Relaxed structures from a DFT study of gaseous HfCpCl2; name: dichloro(cyclopentadienyl)hafnium

They can include metastable forms and fragments. An ion may have rearranged or come apart. Learned potentials proposed many of the starting structures.

The cation of HfCpCl2 (5 C, 2 Cl, 5 H and 1 Hf atoms, charge +1, singlet), relaxed in ωB97X-D3(BJ):
13
pbc="F F F"
Hf -0.506 -0.91 0.997
C -0.857 1.057 -0.381
C 0.316 1.313 0.388
C 1.3 0.369 0.005
C 0.745 -0.456 -1.025
C -0.578 -0.014 -1.279
H -1.794 1.619 -0.328
H 0.428 2.078 1.159
H 2.307 0.291 0.419
H 1.256 -1.273 -1.54
H -1.269 -0.444 -2.006
Cl 0.16 -0.741 3.189
Cl -1.509 -2.889 0.402

The anion of HfCpCl2 (5 C, 2 Cl, 5 H and 1 Hf atoms, charge -1, singlet), relaxed in ωB97X-D3(BJ):
13
pbc="F F F"
Hf -1.316 -0.097 -0.561
C 0.775 1.194 0.089
C 1.016 0.196 -0.91
C 0.764 -1.077 -0.261
C 0.257 -0.834 1.073
C 0.323 0.583 1.264
H 0.821 2.272 -0.079
H 1.512 0.361 -1.865
H 0.863 -2.056 -0.732
H 0.074 -1.571 1.853
H -0.034 1.112 2.15
Cl -2.763 1.815 -0.167
Cl -2.291 -1.896 -1.854
